Relaxed crystal structures

CaSiBr (P-3m1), relaxed in r2SCAN+rVV10:
{"group": "P-3m1", "cell": {"a": 3.962, "c": 11.447}, "sites": [["Ca", "2c", 0, 0, 0.2145], ["Si", "2d", "1/3", "2/3", 0.0382], ["Br", "2d", "1/3", "2/3", 0.6386]]}

CaSiBr (P63/mmc), relaxed in r2SCAN+rVV10:
{"group": "P6_3/mmc", "cell": {"a": 4.047, "c": 21.932}, "sites": [["Ca", "4f", "1/3", "2/3", 0.1479], ["Si", "2b", 0, 0, 0.25], ["Si", "2d", "1/3", "2/3", 0.75], ["Br", "4f", "1/3", "2/3", 0.572]]}

YSiBr (P-3m1), relaxed in r2SCAN+rVV10:
{"group": "P-3m1", "cell": {"a": 4.019, "c": 10.527}, "sites": [["Y", "2c", 0, 0, 0.1803], ["Si", "2d", "1/3", "2/3", 0.01], ["Br", "2d", "1/3", "2/3", 0.6475]]}

YSiBr (P-3m1), relaxed in PBE:
{"group": "P-3m1", "cell": {"a": 4.05, "c": 11.551}, "sites": [["Y", "2c", 0, 0, 0.1645], ["Si", "2d", "1/3", "2/3", 0.009], ["Br", "2d", "1/3", "2/3", 0.678]]}

YSiCl (P-3m1), relaxed in r2SCAN+rVV10:
{"group": "P-3m1", "cell": {"a": 3.981, "c": 9.946}, "sites": [["Y", "2c", 0, 0, 0.1924], ["Si", "2d", "1/3", "2/3", 0.0113], ["Cl", "2d", "1/3", "2/3", 0.6438]]}

YSiI (P-3m1), relaxed in PBE:
{"group": "P-3m1", "cell": {"a": 4.133, "c": 12.286}, "sites": [["Y", "2c", 0, 0, 0.1525], ["Si", "2d", "1/3", "2/3", 0.0073], ["I", "2d", "1/3", "2/3", 0.6807]]}

LuSiI (P-3m1), relaxed in r2SCAN+rVV10:
{"group": "P-3m1", "cell": {"a": 4.044, "c": 11.066}, "sites": [["Lu", "2c", 0, 0, 0.1616], ["Si", "2d", "1/3", "2/3", 0.0105], ["I", "2d", "1/3", "2/3", 0.658]]}

AcSiBr (P-3m1), relaxed in PBE:
{"group": "P-3m1", "cell": {"a": 4.318, "c": 12.236}, "sites": [["Ac", "2c", 0, 0, 0.175], ["Si", "2d", "1/3", "2/3", 0.0062], ["Br", "2d", "1/3", "2/3", 0.6625]]}

YSiBr (P-3m1), relaxed in rev-vdW-DF2:
{"group": "P-3m1", "cell": {"a": 4.031, "c": 10.596}, "sites": [["Y", "2c", 0, 0, 0.1785], ["Si", "2d", "1/3", "2/3", 0.0106], ["Br", "2d", "1/3", "2/3", 0.6505]]}
